Relaxed structures from a DFT study of RhCl adsorbed on Rh(111) precovered with 3.0 Cl per nm²

They can include metastable forms and reference structures, such as a clean host or a free molecule. Learned potentials proposed many of the starting structures, and made any amorphous part.

A slab (Cl4Rh65), relaxed in rev-vdW-DF2 with the first 32 atoms held:
69
Lattice="10.7803 0 0 -5.3901 9.336 0 0 0 25" pbc="T T F"
Rh 0 1.556 6
Rh 2.695 1.556 6
Rh 5.39 1.556 6
Rh 8.085 1.556 6
Rh -1.347 3.89 6
Rh 1.347 3.89 6
Rh 4.043 3.89 6
Rh 6.738 3.89 6
Rh -2.695 6.224 6
Rh 0 6.224 6
Rh 2.695 6.224 6
Rh 5.39 6.224 6
Rh -4.043 8.558 6
Rh -1.348 8.558 6
Rh 1.348 8.558 6
Rh 4.043 8.558 6
Rh 1.347 0.778 8.2
Rh 4.043 0.778 8.2
Rh 6.738 0.778 8.2
Rh 9.433 0.778 8.2
Rh 0 3.112 8.2
Rh 2.695 3.112 8.2
Rh 5.39 3.112 8.2
Rh 8.085 3.112 8.2
Rh -1.347 5.446 8.2
Rh 1.347 5.446 8.2
Rh 4.043 5.446 8.2
Rh 6.738 5.446 8.2
Rh -2.695 7.78 8.2
Rh 0 7.78 8.2
Rh 2.695 7.78 8.2
Rh 5.39 7.78 8.2
Rh 6.724 2.329 10.346
Rh 0.001 0.005 10.358
Rh 2.702 0.003 10.433
Rh 5.392 0.006 10.372
Rh 1.343 2.336 10.364
Rh 4.043 2.338 10.364
Rh 9.424 2.341 10.372
Rh -0.002 4.666 10.428
Rh 2.689 4.67 10.363
Rh 5.374 4.671 10.408
Rh 8.086 4.662 10.383
Rh -4.043 7.004 10.355
Rh -1.351 7.002 10.362
Rh 1.341 7.003 10.357
Rh 4.039 7.003 10.362
Rh 2.689 9.319 10.405
Rh 8.136 1.518 12.52
Rh -0.005 1.564 12.519
Rh 6.722 3.956 12.523
Rh -2.696 6.222 12.522
Rh 2.691 6.229 12.515
Rh 2.703 1.536 12.566
Rh 5.406 1.57 12.578
Rh -1.348 3.892 12.625
Rh 1.322 3.909 12.562
Rh 4.066 3.909 12.566
Rh -0.001 6.202 12.554
Rh 5.388 6.204 12.554
Rh -4.016 8.575 12.56
Rh -1.366 8.584 12.568
Rh 1.373 8.577 12.571
Rh 4.018 8.575 12.558
Cl 2.674 3.124 14.414
Cl -0.015 7.771 14.417
Cl 5.38 7.787 14.409
Rh 7.047 2.516 14.461
Cl -1.764 3.661 15.009

A slab (Cl4Rh65), relaxed in rev-vdW-DF2 with the first 32 atoms held:
69
Lattice="10.7803 0 0 -5.3901 9.336 0 0 0 25" pbc="T T F"
Rh 0 1.556 6
Rh 2.695 1.556 6
Rh 5.39 1.556 6
Rh 8.085 1.556 6
Rh -1.347 3.89 6
Rh 1.347 3.89 6
Rh 4.043 3.89 6
Rh 6.738 3.89 6
Rh -2.695 6.224 6
Rh 0 6.224 6
Rh 2.695 6.224 6
Rh 5.39 6.224 6
Rh -4.043 8.558 6
Rh -1.348 8.558 6
Rh 1.348 8.558 6
Rh 4.043 8.558 6
Rh 1.347 0.778 8.2
Rh 4.043 0.778 8.2
Rh 6.738 0.778 8.2
Rh 9.433 0.778 8.2
Rh 0 3.112 8.2
Rh 2.695 3.112 8.2
Rh 5.39 3.112 8.2
Rh 8.085 3.112 8.2
Rh -1.347 5.446 8.2
Rh 1.347 5.446 8.2
Rh 4.043 5.446 8.2
Rh 6.738 5.446 8.2
Rh -2.695 7.78 8.2
Rh 0 7.78 8.2
Rh 2.695 7.78 8.2
Rh 5.39 7.78 8.2
Rh 10.776 0.002 10.43
Rh -1.347 2.333 10.363
Rh 1.359 2.325 10.38
Rh 4.037 2.333 10.359
Rh 6.724 2.315 10.366
Rh -2.683 4.657 10.382
Rh -0.005 4.666 10.363
Rh 2.682 4.674 10.413
Rh 5.392 4.667 10.36
Rh -1.355 7.019 10.382
Rh 1.342 7.003 10.359
Rh 4.043 7.005 10.362
Rh 6.733 7.008 10.355
Rh -2.712 9.332 10.387
Rh 0.007 9.327 10.383
Rh 2.697 9.334 10.362
Rh 8.053 1.587 12.518
Rh 4.044 3.909 12.539
Rh -2.676 6.212 12.537
Rh -0.029 6.235 12.515
Rh 5.379 6.193 12.51
Rh 1.332 8.568 12.548
Rh -0.016 1.536 12.557
Rh 2.686 1.567 12.55
Rh 5.42 1.601 12.554
Rh -1.391 3.908 12.578
Rh 1.369 3.91 12.56
Rh 6.729 3.897 12.579
Rh 2.69 6.192 12.554
Rh -4.065 8.542 12.621
Rh -1.35 8.521 12.555
Rh 4.05 8.578 12.55
Cl 4.06 0.814 14.401
Cl -0.007 3.116 14.412
Cl 2.667 7.785 14.406
Rh 6.721 5.706 14.53
Cl -4.14 7.996 14.973

A slab (Cl4Rh65), relaxed in rev-vdW-DF2 with the first 32 atoms held:
69
Lattice="10.7803 0 0 -5.3901 9.336 0 0 0 25" pbc="T T F"
Rh 0 1.556 6
Rh 2.695 1.556 6
Rh 5.39 1.556 6
Rh 8.085 1.556 6
Rh -1.347 3.89 6
Rh 1.347 3.89 6
Rh 4.043 3.89 6
Rh 6.738 3.89 6
Rh -2.695 6.224 6
Rh 0 6.224 6
Rh 2.695 6.224 6
Rh 5.39 6.224 6
Rh -4.043 8.558 6
Rh -1.348 8.558 6
Rh 1.348 8.558 6
Rh 4.043 8.558 6
Rh 1.347 0.778 8.2
Rh 4.043 0.778 8.2
Rh 6.738 0.778 8.2
Rh 9.433 0.778 8.2
Rh 0 3.112 8.2
Rh 2.695 3.112 8.2
Rh 5.39 3.112 8.2
Rh 8.085 3.112 8.2
Rh -1.347 5.446 8.2
Rh 1.347 5.446 8.2
Rh 4.043 5.446 8.2
Rh 6.738 5.446 8.2
Rh -2.695 7.78 8.2
Rh 0 7.78 8.2
Rh 2.695 7.78 8.2
Rh 5.39 7.78 8.2
Rh 2.699 0.01 10.376
Rh 8.086 0 10.357
Rh 1.351 2.337 10.366
Rh 4.037 2.334 10.351
Rh 6.728 2.333 10.361
Rh 9.431 2.334 10.362
Rh -2.688 4.673 10.41
Rh 0 4.668 10.361
Rh 2.683 4.67 10.418
Rh 5.384 4.663 10.371
Rh -1.353 7.009 10.358
Rh 1.343 7.003 10.364
Rh 4.038 7.006 10.355
Rh 6.733 7.005 10.361
Rh -5.387 9.335 10.43
Rh -0.003 9.325 10.414
Rh 2.669 1.547 12.549
Rh 8.07 1.576 12.52
Rh 6.724 3.885 12.539
Rh -0.01 6.226 12.515
Rh 5.393 6.205 12.521
Rh -0.007 1.536 12.563
Rh 5.47 1.523 12.556
Rh -1.391 3.909 12.563
Rh 1.361 3.91 12.566
Rh 4.048 3.975 12.558
Rh -2.704 6.191 12.561
Rh 2.69 6.204 12.562
Rh -4.069 8.573 12.568
Rh -1.324 8.57 12.57
Rh 1.323 8.569 12.565
Rh 4.066 8.573 12.563
Rh 4.097 2.366 14.391
Cl -0.042 3.122 14.407
Cl -2.721 7.757 14.411
Cl 2.682 7.78 14.406
Cl 4.076 2.37 16.594

A slab (Cl4Rh65), relaxed in rev-vdW-DF2 with the first 32 atoms held:
69
Lattice="10.7803 0 0 -5.3901 9.336 0 0 0 25" pbc="T T F"
Rh 0 1.556 6
Rh 2.695 1.556 6
Rh 5.39 1.556 6
Rh 8.085 1.556 6
Rh -1.347 3.89 6
Rh 1.347 3.89 6
Rh 4.043 3.89 6
Rh 6.738 3.89 6
Rh -2.695 6.224 6
Rh 0 6.224 6
Rh 2.695 6.224 6
Rh 5.39 6.224 6
Rh -4.043 8.558 6
Rh -1.348 8.558 6
Rh 1.348 8.558 6
Rh 4.043 8.558 6
Rh 1.347 0.778 8.2
Rh 4.043 0.778 8.2
Rh 6.738 0.778 8.2
Rh 9.433 0.778 8.2
Rh 0 3.112 8.2
Rh 2.695 3.112 8.2
Rh 5.39 3.112 8.2
Rh 8.085 3.112 8.2
Rh -1.347 5.446 8.2
Rh 1.347 5.446 8.2
Rh 4.043 5.446 8.2
Rh 6.738 5.446 8.2
Rh -2.695 7.78 8.2
Rh 0 7.78 8.2
Rh 2.695 7.78 8.2
Rh 5.39 7.78 8.2
Rh 0.002 0.002 10.362
Rh 2.681 0.006 10.404
Rh 5.389 0.003 10.362
Rh 8.11 0.014 10.386
Rh -1.352 2.341 10.358
Rh 1.344 2.337 10.362
Rh 4.042 2.337 10.362
Rh 6.734 2.339 10.363
Rh -2.699 4.685 10.39
Rh -0.002 4.654 10.402
Rh 2.695 4.673 10.365
Rh 5.393 4.67 10.434
Rh -4.036 6.999 10.383
Rh -1.355 7.002 10.357
Rh 1.345 7.007 10.357
Rh 4.043 7.003 10.363
Rh 5.39 1.534 12.535
Rh -0.007 1.558 12.513
Rh 0.029 6.221 12.533
Rh 2.673 6.244 12.533
Rh -1.345 8.589 12.53
Rh 2.699 1.526 12.555
Rh 8.069 1.517 12.552
Rh -1.319 3.9 12.554
Rh 1.316 3.915 12.557
Rh 4.063 3.904 12.562
Rh 6.71 3.904 12.566
Rh -2.666 6.245 12.619
Rh 5.379 6.205 12.565
Rh -4.025 8.585 12.554
Rh 1.337 8.557 12.57
Rh 3.989 8.576 12.557
Cl 2.681 3.117 14.406
Cl 8.068 3.081 14.404
Cl 5.343 7.806 14.4
Rh -0.181 7.684 14.527
Cl -2.176 6.554 14.976

A slab (Cl4Rh65), relaxed in rev-vdW-DF2 with the first 32 atoms held:
69
Lattice="10.7803 0 0 -5.3901 9.336 0 0 0 25" pbc="T T F"
Rh 0 1.556 6
Rh 2.695 1.556 6
Rh 5.39 1.556 6
Rh 8.085 1.556 6
Rh -1.347 3.89 6
Rh 1.347 3.89 6
Rh 4.043 3.89 6
Rh 6.738 3.89 6
Rh -2.695 6.224 6
Rh 0 6.224 6
Rh 2.695 6.224 6
Rh 5.39 6.224 6
Rh -4.043 8.558 6
Rh -1.348 8.558 6
Rh 1.348 8.558 6
Rh 4.043 8.558 6
Rh 1.347 0.778 8.2
Rh 4.043 0.778 8.2
Rh 6.738 0.778 8.2
Rh 9.433 0.778 8.2
Rh 0 3.112 8.2
Rh 2.695 3.112 8.2
Rh 5.39 3.112 8.2
Rh 8.085 3.112 8.2
Rh -1.347 5.446 8.2
Rh 1.347 5.446 8.2
Rh 4.043 5.446 8.2
Rh 6.738 5.446 8.2
Rh -2.695 7.78 8.2
Rh 0 7.78 8.2
Rh 2.695 7.78 8.2
Rh 5.39 7.78 8.2
Rh -0.004 0.006 10.366
Rh 5.388 0.006 10.363
Rh 8.086 0 10.43
Rh -1.348 2.335 10.358
Rh 1.343 2.337 10.365
Rh 4.039 2.336 10.362
Rh 6.731 2.333 10.363
Rh -0.016 4.677 10.401
Rh 2.69 4.67 10.366
Rh 5.403 4.675 10.398
Rh 8.081 4.672 10.363
Rh -1.353 7.004 10.363
Rh 1.346 7.002 10.358
Rh 4.036 7.002 10.366
Rh 6.732 7.005 10.358
Rh -2.694 9.321 10.398
Rh 0.016 1.573 12.531
Rh 5.364 1.571 12.532
Rh -2.701 6.228 12.516
Rh 2.688 6.202 12.531
Rh 2.695 1.538 12.585
Rh 8.082 1.534 12.559
Rh -1.319 3.904 12.555
Rh 1.318 3.907 12.594
Rh 4.058 3.9 12.587
Rh 6.696 3.909 12.558
Rh 0.002 6.192 12.555
Rh 5.378 6.191 12.556
Rh -4.019 8.585 12.556
Rh -1.385 8.584 12.558
Rh 1.365 8.572 12.559
Rh 4.014 8.575 12.566
Cl 8.072 3.116 14.399
Cl -0.01 7.79 14.399
Cl 5.377 7.788 14.4
Rh 2.679 3.118 14.478
Cl 2.683 3.097 16.684
